Relaxed crystal structures

Ge4SiS6 (Cc), relaxed in r2SCAN+rVV10:
{"group": "Cc", "cell": {"a": 13.762, "b": 6.585, "c": 12.298, "beta": 110.94}, "sites": [["Ge", "4a", 0, 0.0534, 0], ["Ge", "4a", 0.0424, 0.3742, 0.2851], ["Ge", "4a", 0.2261, 0.2797, 0.7194], ["Ge", "4a", 0.3701, 0.0943, 0.0613], ["Si", "4a", 0.3175, 0.2331, 0.2897], ["S", "4a", 0.0644, 0.2469, 0.4642], ["S", "4a", 0.2306, 0.2474, 0.11], ["S", "4a", 0.2505, 0.0004, 0.8622], ["S", "4a", 0.3068, 0.4968, 0.3863], ["S", "4a", 0.3717, 0.2288, 0.6609], ["S", "4a", 0.4812, 0.2301, 0.3225]]}

Sn4SiSe6 (Cc), relaxed in r2SCAN+rVV10:
{"group": "Cc", "cell": {"a": 14.629, "b": 7.091, "c": 13.424, "beta": 110.63}, "sites": [["Sn", "4a", 0, 0.0829, 0], ["Sn", "4a", 0.05, 0.3742, 0.2781], ["Sn", "4a", 0.2104, 0.3122, 0.6875], ["Sn", "4a", 0.369, 0.113, 0.0431], ["Si", "4a", 0.3097, 0.232, 0.2821], ["Se", "4a", 0.0555, 0.2643, 0.4659], ["Se", "4a", 0.2208, 0.2741, 0.1063], ["Se", "4a", 0.2389, 0.0059, 0.8431], ["Se", "4a", 0.3, 0.4867, 0.3815], ["Se", "4a", 0.371, 0.2363, 0.6397], ["Se", "4a", 0.4741, 0.2348, 0.3044]]}

Ge4SiTe6 (Cc), relaxed in r2SCAN+rVV10:
{"group": "Cc", "cell": {"a": 14.63, "b": 7.368, "c": 13.559, "beta": 108.87}, "sites": [["Ge", "4a", 0, 0.0708, 0], ["Ge", "4a", 0.0586, 0.3891, 0.3019], ["Ge", "4a", 0.2289, 0.2959, 0.7211], ["Ge", "4a", 0.3719, 0.1081, 0.0611], ["Si", "4a", 0.3142, 0.2327, 0.2898], ["Te", "4a", 0.0569, 0.276, 0.4897], ["Te", "4a", 0.211, 0.269, 0.1055], ["Te", "4a", 0.2415, 0.0153, 0.8672], ["Te", "4a", 0.299, 0.4972, 0.4001], ["Te", "4a", 0.3883, 0.2345, 0.6623], ["Te", "4a", 0.4935, 0.2512, 0.3083]]}

Ge4SiSe6 (Cc), relaxed in r2SCAN+rVV10:
{"group": "Cc", "cell": {"a": 14.061, "b": 6.902, "c": 12.803, "beta": 110.5}, "sites": [["Ge", "4a", 0, 0.0605, 0], ["Ge", "4a", 0.0462, 0.3782, 0.291], ["Ge", "4a", 0.2247, 0.2855, 0.7199], ["Ge", "4a", 0.3703, 0.093, 0.0604], ["Si", "4a", 0.3151, 0.2346, 0.2879], ["Se", "4a", 0.0609, 0.2596, 0.4745], ["Se", "4a", 0.2231, 0.2542, 0.1047], ["Se", "4a", 0.2442, 0.0037, 0.8617], ["Se", "4a", 0.3015, 0.4954, 0.3914], ["Se", "4a", 0.375, 0.2371, 0.6603], ["Se", "4a", 0.4859, 0.2408, 0.3158]]}

Sn4SiS6 (Cc), relaxed in r2SCAN+rVV10:
{"group": "Cc", "cell": {"a": 14.414, "b": 6.954, "c": 12.768, "beta": 113.78}, "sites": [["Sn", "4a", 0, 0.0923, 0], ["Sn", "4a", 0.0411, 0.3622, 0.261], ["Sn", "4a", 0.2018, 0.3172, 0.6651], ["Sn", "4a", 0.3597, 0.1106, 0.0242], ["Si", "4a", 0.3072, 0.2251, 0.2693], ["S", "4a", 0.0641, 0.2114, 0.4451], ["S", "4a", 0.2258, 0.2753, 0.0899], ["S", "4a", 0.2314, 0.0014, 0.8166], ["S", "4a", 0.3049, 0.4728, 0.3661], ["S", "4a", 0.3555, 0.2171, 0.6243], ["S", "4a", 0.4674, 0.1975, 0.3142]]}

Pb4SiS6 (Cc), relaxed in r2SCAN+rVV10:
{"group": "Cc", "cell": {"a": 12.406, "b": 6.441, "c": 14.779, "beta": 100.92}, "sites": [["Pb", "4a", 0, 0.1262, 0], ["Pb", "4a", -0.0076, 0.2379, 0.3037], ["Pb", "4a", 0.1737, 0.2921, 0.6982], ["Pb", "4a", 0.3398, 0.132, 0.0726], ["Si", "4a", 0.2907, 0.2289, 0.317], ["S", "4a", 0.0374, 0.2908, 0.5284], ["S", "4a", 0.1661, 0.2717, 0.1946], ["S", "4a", 0.2285, 0.0034, 0.8904], ["S", "4a", 0.3099, 0.5166, 0.3866], ["S", "4a", 0.3658, 0.29, 0.626], ["S", "4a", 0.4477, 0.1685, 0.2816]]}

Sn4SiS6 (Cc), relaxed in r2SCAN+rVV10:
{"group": "Cc", "cell": {"a": 11.948, "b": 6.544, "c": 14.876, "beta": 101.32}, "sites": [["Sn", "4a", 0, 0.0798, 0], ["Sn", "4a", -0.0133, 0.2855, 0.2931], ["Sn", "4a", 0.1717, 0.2895, 0.6903], ["Sn", "4a", 0.3277, 0.0937, 0.0638], ["Si", "4a", 0.2941, 0.2475, 0.3203], ["S", "4a", 0.0282, 0.3141, 0.5331], ["S", "4a", 0.161, 0.3114, 0.2012], ["S", "4a", 0.2344, -0.0073, 0.8897], ["S", "4a", 0.3113, 0.5235, 0.3941], ["S", "4a", 0.3693, 0.2928, 0.622], ["S", "4a", 0.4481, 0.185, 0.2725]]}
